Relaxed structures from a DFT study of the Σ9 (114)[1-10] symmetric tilt grain boundary in diamond-cubic Si

They can include metastable forms and reference structures, such as a clean host or a free molecule. Learned potentials proposed many of the starting structures, and made any amorphous part.

One form of the boundary (Si192), relaxed in r2SCAN:
192
Lattice="7.6993 0 0 3.8497 16.3327 0 0 0 31.5089" pbc="T T T"
Si 3.872 2.53 0.142
Si 7.726 2.554 0.26
Si 5.817 14.825 0.304
Si 9.625 14.864 0.38
Si 3.853 8.514 0.969
Si 7.731 8.482 1.007
Si 5.814 12.579 1.032
Si 9.615 12.582 1.024
Si 3.886 6.19 1.411
Si 1.978 2.098 1.484
Si 5.771 2.096 1.501
Si 7.703 6.217 1.608
Si 5.814 16.185 2.209
Si 3.862 12.178 2.3
Si 9.63 16.233 2.341
Si 7.717 12.092 2.365
Si 5.716 5.705 2.801
Si 2.02 5.8 2.754
Si 3.85 9.893 2.873
Si 7.727 9.762 2.956
Si 1.999 3.555 3.327
Si 5.77 3.421 3.444
Si 3.924 15.799 3.572
Si 7.668 15.781 3.616
Si 5.736 9.298 4.148
Si 9.691 9.305 4.173
Si 3.867 13.545 4.256
Si 7.703 13.52 4.272
Si 7.806 3.093 4.622
Si 5.092 7.061 4.634
Si 3.808 3.04 4.723
Si 2.631 7.074 4.656
Si 0.713 0.918 5.345
Si 3.184 0.866 5.435
Si 5.778 13.043 5.535
Si 9.638 13.045 5.525
Si 5.773 10.729 5.985
Si 9.64 10.733 5.994
Si 7.737 4.54 6.491
Si 5.735 5.81 6.527
Si 3.833 4.418 6.649
Si 1.985 5.909 6.619
Si 3.857 10.493 7.302
Si 7.704 10.506 7.292
Si 7.752 0.727 7.607
Si 3.788 0.667 7.775
Si 5.762 13.672 7.844
Si 9.635 13.669 7.829
Si 7.701 3.016 8.354
Si 5.776 7.142 8.43
Si 3.834 2.939 8.488
Si 9.679 15.943 8.46
Si 1.927 7.249 8.584
Si 3.901 8.554 8.624
Si 7.651 8.564 8.617
Si 3.851 12.503 8.584
Si 7.696 12.526 8.591
Si 5.71 15.906 8.615
Si 1.884 3.436 9.707
Si 5.797 3.402 9.701
Si 5.775 5.674 10.336
Si 1.911 5.696 10.394
Si 4.549 9.581 10.615
Si 6.993 9.596 10.613
Si 3.885 11.828 10.84
Si 10.279 16.137 10.818
Si 7.635 11.852 10.865
Si 5.052 16.141 10.884
Si 1.822 2.002 11.576
Si 5.833 1.982 11.588
Si 3.861 6.03 11.665
Si 7.671 6.051 11.685
Si 9.629 12.337 12.065
Si 5.736 12.481 12.125
Si 3.904 8.246 12.399
Si 7.623 8.269 12.409
Si 9.655 14.668 12.63
Si 5.688 14.749 12.718
Si 3.821 2.339 12.814
Si 7.683 2.475 12.952
Si 3.836 4.604 13.526
Si 9.62 8.788 13.527
Si 7.678 4.703 13.609
Si 5.754 8.735 13.718
Si 7.691 15.156 13.926
Si 5.733 11.079 14.072
Si 9.636 11.074 14.071
Si 3.801 15.117 14.081
Si 3.822 1.026 14.764
Si 7.683 1.041 14.821
Si 1.936 5.117 14.842
Si 5.729 5.105 14.855
Si 7.682 11.531 15.284
Si 1.925 7.401 15.441
Si 3.836 11.505 15.415
Si 5.74 7.346 15.559
Si 7.677 13.803 15.896
Si 3.823 13.779 16.015
Si 1.924 1.469 16.134
Si 5.732 1.508 16.059
Si 7.696 7.819 16.724
Si 1.933 3.751 16.779
Si 5.735 3.754 16.787
Si 3.818 7.851 16.761
Si 7.663 10.143 17.165
Si 9.571 14.235 17.239
Si 5.778 14.237 17.256
Si 3.846 10.116 17.362
Si 5.735 0.148 17.963
Si 1.919 0.1 18.096
Si 3.832 4.241 18.119
Si 7.687 4.154 18.054
Si 9.529 10.533 18.508
Si 7.699 6.439 18.628
Si 5.833 10.627 18.556
Si 3.822 6.571 18.711
Si 9.55 12.778 19.082
Si 5.779 12.912 19.198
Si 7.625 0.534 19.327
Si 3.881 0.552 19.371
Si 1.858 7.028 19.927
Si 5.813 7.034 19.902
Si 3.846 2.813 20.026
Si 7.682 2.788 20.011
Si 6.457 9.271 20.388
Si 8.918 9.259 20.411
Si 3.743 13.239 20.377
Si 7.741 13.293 20.477
Si 10.836 15.415 21.1
Si 8.365 15.466 21.19
Si 1.911 3.288 21.279
Si 5.771 3.29 21.29
Si 1.909 5.6 21.749
Si 5.776 5.603 21.739
Si 3.812 11.792 22.246
Si 5.814 10.523 22.281
Si 9.564 10.424 22.374
Si 7.716 11.915 22.404
Si 3.845 5.827 23.047
Si 7.692 5.84 23.056
Si 3.797 15.605 23.361
Si 7.761 15.665 23.53
Si 1.914 2.664 23.584
Si 5.787 2.661 23.598
Si 3.848 13.317 24.109
Si 1.87 0.39 24.215
Si 5.773 9.19 24.185
Si 7.715 13.394 24.242
Si 3.853 3.807 24.346
Si 7.698 3.83 24.338
Si 9.622 9.084 24.339
Si 5.839 0.426 24.369
Si 3.898 7.769 24.372
Si 7.648 7.779 24.378
Si 5.752 12.931 25.455
Si 9.665 12.896 25.462
Si 9.638 10.636 26.148
Si 5.774 10.659 26.091
Si 4.556 6.737 26.368
Si 7 6.752 26.369
Si 1.27 0.196 26.572
Si 6.497 0.192 26.639
Si 3.914 4.48 26.619
Si 7.664 4.505 26.595
Si 9.727 14.331 27.331
Si 5.716 14.351 27.342
Si 3.878 10.282 27.439
Si 7.688 10.303 27.419
Si 1.92 3.995 27.819
Si 5.813 3.852 27.879
Si 3.926 8.064 28.163
Si 7.645 8.087 28.153
Si 1.894 1.664 28.385
Si 5.861 1.584 28.472
Si 7.728 13.994 28.568
Si 3.865 13.858 28.707
Si 1.929 7.544 29.281
Si 7.713 11.729 29.28
Si 3.871 11.629 29.363
Si 5.795 7.598 29.472
Si 3.858 1.177 29.681
Si 7.748 1.216 29.835
Si 1.913 5.258 29.825
Si 5.816 5.254 29.826
Si 7.727 15.307 30.519
Si 5.82 11.228 30.609
Si 9.613 11.216 30.597
Si 3.866 15.292 30.576
Si 3.866 4.801 31.039
Si 7.713 4.828 31.169
Si 9.624 8.932 31.196
Si 5.809 8.987 31.313

The boundary's supercell (Si384), relaxed in r2SCAN:
384
Lattice="15.3986 0 0 -3.8497 16.3327 0 0 0 31.5089" pbc="T T T"
Si 3.87 2.531 0.146
Si 11.569 2.53 0.145
Si 0.025 2.556 0.264
Si 7.724 2.556 0.263
Si -1.885 14.826 0.306
Si 5.815 14.826 0.305
Si 1.926 14.865 0.38
Si 9.625 14.865 0.381
Si 0.03 8.483 1.006
Si 3.853 8.514 0.971
Si 7.73 8.483 1.006
Si 11.552 8.514 0.97
Si -1.888 12.58 1.033
Si 1.915 12.584 1.025
Si 5.812 12.58 1.033
Si 9.615 12.584 1.026
Si 3.884 6.191 1.414
Si 11.583 6.19 1.413
Si 1.975 2.099 1.488
Si 5.771 2.097 1.503
Si 9.674 2.099 1.487
Si 13.47 2.097 1.503
Si 0.001 6.221 1.609
Si 7.7 6.22 1.609
Si -1.889 16.186 2.211
Si 5.811 16.186 2.211
Si 3.86 12.18 2.3
Si 11.559 12.18 2.3
Si 1.93 16.236 2.343
Si 9.629 16.236 2.343
Si 0.016 12.095 2.365
Si 7.716 12.094 2.365
Si 5.716 5.708 2.803
Si 13.415 5.708 2.803
Si 2.017 5.803 2.756
Si 9.716 5.803 2.756
Si 3.849 9.896 2.874
Si 11.549 9.896 2.873
Si 0.027 9.764 2.957
Si 7.727 9.763 2.957
Si 1.998 3.558 3.33
Si 9.697 3.558 3.33
Si 5.772 3.423 3.447
Si 13.471 3.423 3.447
Si -0.032 15.784 3.617
Si 3.921 15.801 3.574
Si 7.667 15.784 3.617
Si 11.62 15.801 3.575
Si -1.963 9.301 4.147
Si 5.736 9.301 4.147
Si 1.99 9.308 4.172
Si 9.689 9.307 4.172
Si 0.001 13.523 4.273
Si 3.863 13.547 4.258
Si 7.701 13.523 4.273
Si 11.562 13.547 4.258
Si 0.106 3.097 4.626
Si 7.805 3.097 4.626
Si 5.088 7.064 4.635
Si 12.788 7.064 4.635
Si 3.809 3.045 4.723
Si 11.508 3.045 4.723
Si 2.628 7.077 4.658
Si 10.327 7.076 4.658
Si 0.712 0.922 5.348
Si 8.41 0.922 5.349
Si 3.183 0.871 5.435
Si 10.882 0.871 5.435
Si -1.924 13.044 5.535
Si 1.935 13.045 5.525
Si 5.775 13.045 5.535
Si 9.635 13.045 5.525
Si -1.926 10.732 5.985
Si 1.94 10.735 5.994
Si 5.773 10.732 5.985
Si 9.64 10.734 5.994
Si 0.033 4.546 6.495
Si 7.733 4.546 6.495
Si 5.733 5.814 6.529
Si 13.432 5.814 6.529
Si 1.981 5.912 6.622
Si 9.68 5.912 6.623
Si 3.831 4.423 6.652
Si 11.53 4.423 6.652
Si 0.004 10.509 7.291
Si 3.857 10.496 7.301
Si 7.704 10.509 7.291
Si 11.556 10.496 7.3
Si 0.051 0.73 7.611
Si 7.751 0.73 7.612
Si 3.788 0.672 7.778
Si 11.488 0.672 7.778
Si -1.94 13.674 7.844
Si 1.932 13.671 7.83
Si 5.759 13.674 7.845
Si 9.631 13.671 7.83
Si -0.003 3.02 8.359
Si 7.696 3.021 8.36
Si 5.774 7.146 8.433
Si 13.473 7.146 8.433
Si 3.83 2.944 8.491
Si 11.53 2.944 8.491
Si 1.978 15.946 8.461
Si 9.677 15.945 8.462
Si 1.924 7.253 8.588
Si 9.624 7.253 8.588
Si -0.049 8.567 8.617
Si 3.898 8.558 8.625
Si 7.65 8.567 8.617
Si 11.597 8.558 8.624
Si -0.007 12.529 8.592
Si 3.847 12.507 8.585
Si 7.693 12.528 8.592
Si 11.547 12.507 8.585
Si -1.988 15.91 8.617
Si 5.712 15.91 8.617
Si 1.882 3.439 9.711
Si 5.791 3.405 9.706
Si 9.581 3.44 9.711
Si 13.49 3.405 9.706
Si 5.773 5.675 10.342
Si 13.473 5.676 10.342
Si 1.91 5.698 10.397
Si 9.61 5.698 10.398
Si -0.707 9.597 10.616
Si 4.548 9.583 10.617
Si 6.992 9.597 10.615
Si 12.247 9.583 10.617
Si 3.886 11.83 10.842
Si 11.585 11.83 10.843
Si 2.58 16.138 10.821
Si 10.279 16.139 10.821
Si -0.062 11.853 10.867
Si 7.637 11.853 10.867
Si -2.645 16.144 10.887
Si 5.054 16.144 10.888
Si 1.824 2.003 11.58
Si 5.832 1.982 11.591
Si 9.524 2.003 11.58
Si 13.531 1.983 11.591
Si 3.859 6.034 11.668
Si 11.559 6.033 11.668
Si -0.028 6.052 11.687
Si 7.671 6.052 11.687
Si 1.93 12.337 12.067
Si 9.63 12.337 12.067
Si -1.961 12.483 12.126
Si 5.738 12.483 12.126
Si 3.903 8.249 12.403
Si 11.602 8.249 12.403
Si -0.075 8.27 12.411
Si 7.625 8.27 12.411
Si 1.956 14.668 12.634
Si 9.655 14.668 12.634
Si -2.009 14.75 12.721
Si 5.69 14.75 12.721
Si 3.822 2.34 12.816
Si 11.521 2.34 12.817
Si -0.015 2.475 12.954
Si 7.685 2.475 12.954
Si 3.837 4.605 13.528
Si 11.537 4.605 13.528
Si 1.92 8.79 13.529
Si 9.619 8.791 13.529
Si -0.02 4.703 13.611
Si 7.679 4.703 13.611
Si -1.944 8.736 13.72
Si 5.755 8.736 13.72
Si -0.007 15.157 13.928
Si 7.692 15.156 13.929
Si -1.964 11.079 14.075
Si 1.936 11.075 14.074
Si 5.735 11.079 14.075
Si 9.635 11.075 14.074
Si 3.802 15.115 14.084
Si 11.501 15.115 14.084
Si -0.015 1.038 14.823
Si 3.823 1.026 14.768
Si 7.684 1.038 14.823
Si 11.523 1.025 14.768
Si 1.936 5.117 14.843
Si 9.635 5.117 14.843
Si 5.73 5.106 14.856
Si 13.429 5.106 14.856
Si -0.016 11.532 15.287
Si 7.683 11.532 15.288
Si 1.926 7.4 15.443
Si 9.625 7.401 15.443
Si 3.837 11.503 15.416
Si 11.536 11.503 15.416
Si 5.742 7.345 15.56
Si 13.441 7.345 15.56
Si -0.02 13.802 15.9
Si 7.679 13.802 15.9
Si 3.825 13.777 16.018
Si 11.524 13.777 16.018
Si 1.924 1.468 16.135
Si 5.734 1.506 16.06
Si 9.623 1.468 16.135
Si 13.434 1.506 16.06
Si -0.003 7.819 16.725
Si 7.696 7.818 16.725
Si 1.934 3.749 16.78
Si 9.634 3.749 16.78
Si 5.737 3.753 16.788
Si 13.437 3.753 16.788
Si 3.819 7.849 16.761
Si 11.519 7.849 16.761
Si -0.034 10.142 17.168
Si 7.665 10.142 17.168
Si 1.875 14.234 17.241
Si 9.574 14.234 17.242
Si -1.921 14.235 17.258
Si 5.778 14.235 17.258
Si 3.849 10.112 17.363
Si 11.548 10.112 17.363
Si 5.738 0.146 17.965
Si 13.438 0.146 17.965
Si 1.92 0.097 18.098
Si 9.619 0.097 18.097
Si -0.01 4.153 18.055
Si 3.833 4.238 18.12
Si 7.689 4.152 18.055
Si 11.533 4.238 18.119
Si 1.833 10.53 18.51
Si 9.532 10.529 18.51
Si 0 6.437 18.628
Si 7.7 6.436 18.628
Si -1.866 10.625 18.557
Si 5.833 10.625 18.558
Si 3.822 6.569 18.711
Si 11.522 6.569 18.711
Si 1.852 12.775 19.085
Si 9.551 12.774 19.085
Si -1.922 12.909 19.201
Si 5.777 12.909 19.201
Si -0.071 0.532 19.329
Si 7.628 0.532 19.329
Si 3.882 0.549 19.371
Si 11.581 0.548 19.371
Si 1.86 7.025 19.926
Si 5.813 7.032 19.901
Si 9.559 7.025 19.926
Si 13.512 7.032 19.901
Si -0.013 2.786 20.013
Si 3.848 2.81 20.028
Si 7.686 2.786 20.013
Si 11.548 2.81 20.028
Si -1.239 9.269 20.389
Si 1.222 9.256 20.413
Si 6.461 9.268 20.389
Si 8.921 9.256 20.413
Si 3.744 13.236 20.38
Si 11.443 13.236 20.38
Si 0.041 13.288 20.478
Si 7.74 13.288 20.478
Si 3.139 15.411 21.103
Si 10.837 15.411 21.103
Si 0.667 15.462 21.19
Si 8.366 15.461 21.19
Si 1.914 3.288 21.279
Si 5.774 3.288 21.29
Si 9.614 3.287 21.279
Si 13.473 3.288 21.29
Si 1.909 5.598 21.748
Si 5.776 5.601 21.739
Si 9.609 5.598 21.749
Si 13.475 5.601 21.739
Si 3.816 11.787 22.25
Si 11.516 11.787 22.25
Si -1.883 10.519 22.284
Si 5.816 10.519 22.284
Si 1.869 10.421 22.377
Si 9.568 10.421 22.377
Si 0.019 11.91 22.406
Si 7.718 11.91 22.406
Si 3.845 5.824 23.046
Si 11.545 5.824 23.046
Si -0.007 5.837 23.055
Si 7.692 5.837 23.055
Si 3.798 15.602 23.366
Si 11.498 15.603 23.365
Si 0.061 15.661 23.533
Si 7.761 15.661 23.533
Si 1.918 2.662 23.584
Si 5.79 2.658 23.599
Si 9.617 2.662 23.584
Si 13.489 2.658 23.599
Si 3.853 13.312 24.114
Si 11.552 13.312 24.114
Si 1.872 0.387 24.216
Si 9.571 0.387 24.215
Si -1.924 9.186 24.187
Si 5.775 9.187 24.187
Si 0.019 13.389 24.245
Si 7.719 13.389 24.245
Si 0.002 3.826 24.339
Si 3.856 3.804 24.346
Si 7.701 3.826 24.339
Si 11.556 3.804 24.346
Si 1.925 9.08 24.342
Si 9.625 9.08 24.342
Si 5.837 0.423 24.372
Si 13.537 0.423 24.371
Si -0.048 7.775 24.379
Si 3.899 7.766 24.372
Si 7.651 7.775 24.379
Si 11.598 7.766 24.372
Si -1.941 12.928 25.46
Si 1.968 12.893 25.465
Si 5.758 12.928 25.46
Si 9.667 12.893 25.465
Si -1.924 10.657 26.096
Si 5.776 10.657 26.096
Si 1.939 10.635 26.152
Si 9.639 10.635 26.152
Si -0.698 6.75 26.372
Si 4.557 6.735 26.37
Si 7.001 6.75 26.372
Si 12.256 6.735 26.37
Si 1.27 0.194 26.575
Si 6.495 0.189 26.642
Si 8.969 0.194 26.575
Si 14.194 0.189 26.642
Si -0.036 4.502 26.597
Si 3.912 4.48 26.622
Si 7.663 4.502 26.597
Si 11.611 4.48 26.621
Si 2.025 14.329 27.334
Si 9.725 14.33 27.334
Si -1.982 14.35 27.346
Si 5.717 14.351 27.345
Si -0.01 10.299 27.423
Si 3.877 10.281 27.441
Si 7.69 10.299 27.423
Si 11.577 10.281 27.442
Si 1.919 3.996 27.821
Si 9.619 3.996 27.821
Si 13.51 3.85 27.881
Si 5.811 3.85 27.881
Si -0.053 8.084 28.157
Si 3.924 8.063 28.165
Si 7.646 8.084 28.158
Si 11.624 8.063 28.165
Si 1.893 1.665 28.388
Si 9.593 1.665 28.388
Si 5.859 1.583 28.475
Si 13.558 1.583 28.475
Si 0.028 13.993 28.571
Si 7.727 13.993 28.571
Si 3.864 13.858 28.708
Si 11.564 13.858 28.708
Si 1.93 7.542 29.283
Si 9.629 7.542 29.284
Si 0.012 11.727 29.283
Si 7.712 11.727 29.282
Si 3.87 11.63 29.365
Si 11.569 11.63 29.365
Si 5.794 7.597 29.475
Si 13.493 7.597 29.475
Si 3.857 1.177 29.683
Si 11.556 1.176 29.683
Si 0.048 1.218 29.838
Si 7.747 1.218 29.838
Si 1.914 5.258 29.829
Si 5.814 5.254 29.829
Si 9.613 5.258 29.829
Si 13.513 5.254 29.829
Si 0.026 15.307 30.523
Si 7.726 15.307 30.522
Si -1.88 11.227 30.611
Si 1.914 11.216 30.598
Si 5.819 11.227 30.611
Si 9.613 11.216 30.598
Si 3.865 15.295 30.577
Si 11.564 15.294 30.578
Si 3.866 4.801 31.042
Si 11.565 4.8 31.042
Si 0.013 4.829 31.171
Si 7.712 4.829 31.171
Si 1.924 8.932 31.198
Si 9.623 8.932 31.198
Si -1.892 8.988 31.315
Si 5.807 8.988 31.315

The cleaved cell (Si192, net moment 1.3 μB), relaxed in r2SCAN:
192
Lattice="7.6993 0 0 3.8497 16.3327 0 0 0 44.5089" pbc="T T F"
Si 5.792 5.919 6.896
Si 1.927 5.952 7.311
Si 6.091 11.881 7.443
Si 9.945 11.87 7.451
Si 3.912 4.84 7.727
Si 7.649 4.82 7.741
Si 7.693 0.723 7.915
Si 4.173 10.717 8.097
Si 8.01 10.752 8.15
Si 3.843 0.668 8.705
Si 5.831 7.145 8.915
Si 5.593 13.76 8.851
Si 9.47 13.763 8.86
Si 7.693 2.861 9.013
Si 3.826 2.956 9.12
Si 1.96 7.353 9.192
Si 3.977 8.616 9.196
Si 7.685 8.658 9.228
Si 5.596 16.075 9.192
Si 9.785 16.063 9.187
Si 3.687 12.62 9.588
Si 7.533 12.671 9.615
Si 5.809 3.42 10.342
Si 1.865 3.456 10.343
Si 5.8 5.723 10.927
Si 1.92 5.752 11.006
Si 4.561 9.51 11.278
Si 6.986 9.547 11.289
Si 5.047 16.142 11.547
Si 10.303 16.124 11.547
Si 3.852 11.702 11.707
Si 7.591 11.759 11.755
Si 1.836 2.012 12.229
Si 5.822 1.99 12.25
Si 3.88 6.002 12.29
Si 7.679 6.04 12.324
Si 9.606 12.314 12.874
Si 5.695 12.462 12.937
Si 3.893 8.195 13.07
Si 7.624 8.235 13.092
Si 9.658 14.666 13.359
Si 5.685 14.759 13.41
Si 3.82 2.321 13.488
Si 7.687 2.459 13.61
Si 3.841 4.589 14.176
Si 9.618 8.764 14.213
Si 7.682 4.69 14.259
Si 5.743 8.714 14.388
Si 7.684 15.137 14.636
Si 5.706 11.038 14.842
Si 9.617 11.029 14.843
Si 3.808 15.106 14.794
Si 3.818 1.017 15.451
Si 7.679 1.039 15.501
Si 1.939 5.097 15.504
Si 5.731 5.085 15.515
Si 7.662 11.506 16.03
Si 1.921 7.375 16.127
Si 5.733 7.323 16.234
Si 3.816 11.481 16.172
Si 7.669 13.787 16.607
Si 5.729 1.495 16.746
Si 3.822 13.767 16.731
Si 1.919 1.456 16.821
Si 3.814 7.827 17.449
Si 7.687 7.795 17.409
Si 1.931 3.739 17.455
Si 5.732 3.743 17.463
Si 7.65 10.111 17.892
Si 9.565 14.223 17.944
Si 5.774 14.222 17.97
Si 3.835 10.082 18.096
Si 5.731 0.139 18.658
Si 7.683 4.136 18.737
Si 1.913 0.091 18.79
Si 3.829 4.222 18.803
Si 9.516 10.51 19.227
Si 7.691 6.418 19.318
Si 5.822 10.603 19.277
Si 3.816 6.548 19.401
Si 9.543 12.762 19.784
Si 5.774 12.894 19.907
Si 7.619 0.521 20.025
Si 3.876 0.54 20.066
Si 1.852 7.005 20.619
Si 5.805 7.01 20.598
Si 3.841 2.799 20.72
Si 7.677 2.775 20.704
Si 6.45 9.243 21.097
Si 8.907 9.232 21.117
Si 3.735 13.228 21.078
Si 7.736 13.279 21.181
Si 10.829 15.405 21.802
Si 8.358 15.456 21.891
Si 1.906 3.271 21.977
Si 5.766 3.272 21.989
Si 1.903 5.58 22.446
Si 5.77 5.582 22.439
Si 3.805 11.774 22.939
Si 5.807 10.506 22.976
Si 9.559 10.404 23.066
Si 7.712 11.895 23.101
Si 3.839 5.803 23.748
Si 7.686 5.816 23.757
Si 3.79 15.594 24.068
Si 7.754 15.654 24.235
Si 5.781 2.648 24.305
Si 1.907 2.652 24.288
Si 3.843 13.299 24.799
Si 1.862 0.381 24.922
Si 5.765 9.166 24.867
Si 7.711 13.377 24.935
Si 9.617 9.059 25.018
Si 5.832 0.416 25.08
Si 3.846 3.791 25.062
Si 7.692 3.814 25.056
Si 3.891 7.748 25.064
Si 7.642 7.759 25.066
Si 5.747 12.911 26.143
Si 9.662 12.878 26.151
Si 5.769 10.629 26.766
Si 9.634 10.607 26.818
Si 4.552 6.726 27.065
Si 6.992 6.738 27.06
Si 1.262 0.203 27.284
Si 3.906 4.478 27.343
Si 7.655 4.5 27.32
Si 6.485 0.199 27.356
Si 5.712 14.346 28.018
Si 9.728 14.325 28.012
Si 3.869 10.242 28.101
Si 7.686 10.259 28.08
Si 5.803 3.862 28.62
Si 1.913 4.01 28.559
Si 3.926 8.033 28.875
Si 7.645 8.05 28.854
Si 1.883 1.685 29.101
Si 5.848 1.6 29.201
Si 7.725 13.986 29.233
Si 3.868 13.85 29.384
Si 7.71 11.706 29.907
Si 1.926 7.504 29.992
Si 3.867 11.605 29.996
Si 5.799 7.563 30.187
Si 3.836 1.208 30.408
Si 7.742 1.247 30.557
Si 1.908 5.229 30.61
Si 5.802 5.225 30.611
Si 5.82 11.192 31.212
Si 9.607 11.184 31.21
Si 3.872 15.32 31.229
Si 7.723 15.332 31.16
Si 3.856 4.76 31.856
Si 9.628 8.91 31.886
Si 7.7 4.792 31.971
Si 5.83 8.973 32.008
Si 3.834 2.478 32.461
Si 5.826 14.868 32.45
Si 9.621 14.913 32.507
Si 7.71 2.505 32.561
Si 3.867 8.452 33.141
Si 5.785 12.608 33.067
Si 9.582 12.636 33.058
Si 7.749 8.441 33.222
Si 3.889 6.175 33.742
Si 5.751 2.059 33.832
Si 1.936 2.094 33.876
Si 7.687 6.21 33.917
Si 3.823 12.154 34.245
Si 7.682 12.074 34.329
Si 5.799 16.08 34.486
Si 9.635 16.106 34.584
Si 3.831 9.929 34.935
Si 1.997 5.925 35.136
Si 7.76 9.848 35.065
Si 5.715 5.858 35.219
Si 5.72 3.482 35.765
Si 2.068 3.647 35.8
Si 3.904 15.51 35.819
Si 7.708 15.453 35.835
Si 5.748 9.698 36.277
Si 9.678 9.906 36.433
Si 7.806 13.114 36.447
Si 3.768 13.157 36.399
Si 7.796 2.705 36.534
Si 2.871 7.729 36.479
Si 5.771 12.05 36.895
Si 3.001 0.932 37.008
Si 5.106 7.452 36.99
Si 3.865 3.028 37.172
Si 0.701 0.742 37.472
Si 9.674 12.111 37.613

The cleaved cell (Si192), relaxed in r2SCAN:
192
Lattice="7.6993 0 0 3.8497 16.3327 0 0 0 44.5089" pbc="T T F"
Si 5.806 13.628 6.806
Si 8.452 10.578 6.886
Si 2.962 10.559 7.165
Si 7.722 3.013 7.646
Si 1.885 6.919 7.646
Si 7.787 0.769 7.716
Si 3.761 0.66 7.883
Si 3.638 8.465 7.9
Si 7.917 8.559 7.94
Si 7.628 12.542 7.909
Si 3.972 12.552 7.88
Si 9.653 13.68 7.869
Si 3.808 2.852 7.991
Si 9.649 15.95 8.042
Si 5.786 7.612 8.092
Si 5.731 15.642 8.061
Si 5.832 3.451 8.981
Si 1.839 3.439 9.075
Si 1.892 5.709 9.689
Si 5.77 5.749 9.665
Si 4.547 9.502 9.881
Si 7.022 9.55 9.906
Si 3.911 11.802 10.149
Si 7.627 11.843 10.203
Si 5.097 16.143 10.318
Si 10.331 16.188 10.351
Si 1.85 2.011 10.953
Si 5.83 2.071 10.955
Si 3.83 6.011 10.989
Si 7.685 6.042 11.021
Si 9.643 12.305 11.397
Si 5.739 12.446 11.484
Si 3.893 8.228 11.719
Si 7.633 8.258 11.745
Si 9.67 14.635 12.065
Si 5.697 14.708 12.129
Si 3.83 2.35 12.195
Si 7.703 2.46 12.328
Si 3.841 4.613 12.881
Si 9.624 8.79 12.866
Si 7.682 4.699 12.957
Si 5.75 8.723 13.037
Si 7.698 15.134 13.329
Si 5.732 11.056 13.432
Si 9.644 11.069 13.423
Si 3.818 15.09 13.494
Si 3.833 1.019 14.135
Si 7.688 1.029 14.199
Si 1.938 5.121 14.192
Si 5.736 5.1 14.205
Si 7.687 11.523 14.638
Si 1.929 7.402 14.787
Si 3.84 11.492 14.779
Si 5.744 7.343 14.893
Si 7.682 13.785 15.288
Si 5.738 1.493 15.434
Si 3.834 13.755 15.416
Si 1.932 1.459 15.503
Si 1.937 3.747 16.131
Si 5.739 3.747 16.141
Si 3.825 7.845 16.108
Si 7.697 7.818 16.068
Si 7.668 10.137 16.522
Si 5.787 14.225 16.645
Si 9.577 14.222 16.624
Si 3.852 10.104 16.724
Si 5.74 0.138 17.339
Si 7.691 4.147 17.409
Si 1.926 0.095 17.468
Si 3.836 4.232 17.474
Si 9.534 10.524 17.868
Si 5.839 10.62 17.917
Si 7.701 6.434 17.975
Si 3.828 6.563 18.061
Si 9.555 12.764 18.459
Si 5.786 12.899 18.579
Si 3.886 0.544 18.744
Si 7.632 0.528 18.699
Si 1.863 7.019 19.278
Si 5.817 7.026 19.257
Si 3.85 2.809 19.388
Si 7.687 2.786 19.373
Si 6.463 9.261 19.747
Si 3.748 13.229 19.749
Si 8.923 9.249 19.769
Si 7.748 13.28 19.853
Si 10.842 15.406 20.468
Si 1.917 3.286 20.642
Si 8.371 15.457 20.56
Si 5.776 3.288 20.653
Si 1.915 5.598 21.109
Si 5.781 5.601 21.101
Si 5.819 10.509 21.642
Si 3.818 11.778 21.612
Si 9.57 10.409 21.736
Si 7.722 11.899 21.773
Si 3.851 5.823 22.413
Si 7.697 5.835 22.418
Si 3.803 15.597 22.728
Si 1.92 2.659 22.947
Si 7.767 15.656 22.898
Si 5.792 2.656 22.962
Si 5.776 9.179 23.547
Si 3.856 13.306 23.469
Si 1.876 0.384 23.579
Si 7.721 13.382 23.606
Si 5.845 0.42 23.734
Si 3.859 3.803 23.712
Si 7.704 3.825 23.703
Si 3.902 7.759 23.749
Si 7.651 7.768 23.746
Si 9.626 9.071 23.702
Si 5.758 12.92 24.816
Si 9.673 12.884 24.818
Si 5.78 10.647 25.451
Si 9.645 10.625 25.508
Si 7.005 6.745 25.742
Si 4.559 6.735 25.755
Si 1.275 0.192 25.936
Si 6.501 0.186 26.003
Si 3.917 4.477 25.989
Si 7.669 4.499 25.961
Si 5.724 14.344 26.697
Si 9.737 14.319 26.68
Si 3.884 10.269 26.799
Si 7.694 10.292 26.776
Si 5.818 3.847 27.246
Si 1.924 3.995 27.192
Si 7.662 8.081 27.522
Si 3.938 8.063 27.561
Si 1.895 1.662 27.75
Si 5.86 1.579 27.836
Si 7.74 13.983 27.913
Si 3.873 13.844 28.056
Si 7.718 11.72 28.632
Si 1.932 7.545 28.677
Si 3.875 11.615 28.718
Si 5.824 7.595 28.856
Si 3.856 1.177 29.048
Si 7.747 1.21 29.195
Si 5.825 5.249 29.195
Si 1.917 5.256 29.204
Si 9.615 11.204 29.949
Si 3.869 15.279 29.918
Si 7.739 15.295 29.857
Si 5.828 11.204 29.955
Si 3.875 4.808 30.413
Si 7.714 4.826 30.547
Si 9.624 8.935 30.601
Si 5.852 8.982 30.706
Si 3.868 2.54 31.019
Si 7.72 2.545 31.131
Si 5.829 14.796 31.129
Si 9.63 14.85 31.231
Si 3.881 8.5 31.834
Si 5.803 12.554 31.877
Si 9.606 12.567 31.877
Si 7.752 8.497 31.978
Si 3.905 6.186 32.305
Si 1.971 2.091 32.354
Si 5.762 2.094 32.372
Si 7.71 6.214 32.502
Si 5.813 16.16 33.02
Si 7.704 12.06 33.213
Si 3.845 12.178 33.152
Si 9.643 16.221 33.184
Si 2.033 5.8 33.635
Si 5.729 5.721 33.715
Si 3.838 9.88 33.736
Si 7.734 9.775 33.974
Si 1.951 3.544 34.214
Si 5.8 3.424 34.317
Si 7.686 15.688 34.432
Si 3.948 15.889 34.417
Si 5.692 9.301 35.13
Si 3.958 13.634 35.083
Si 9.756 9.363 35.172
Si 7.622 13.407 35.163
Si 3.838 3.111 35.593
Si 7.782 3.06 35.587
Si 2.556 7.035 35.587
Si 5.122 7.009 35.62
Si 2.819 1.02 35.758
Si 9.723 12.699 35.929
Si 0.592 0.843 36.38
Si 4.875 11.077 36.385
Si 5.734 13.18 36.593
Si 7.692 5.008 36.906
Si 3.761 5.008 37.019
Si 2.618 10.775 36.982
Si 5.76 6.078 37.703
Si 1.853 6.192 37.702
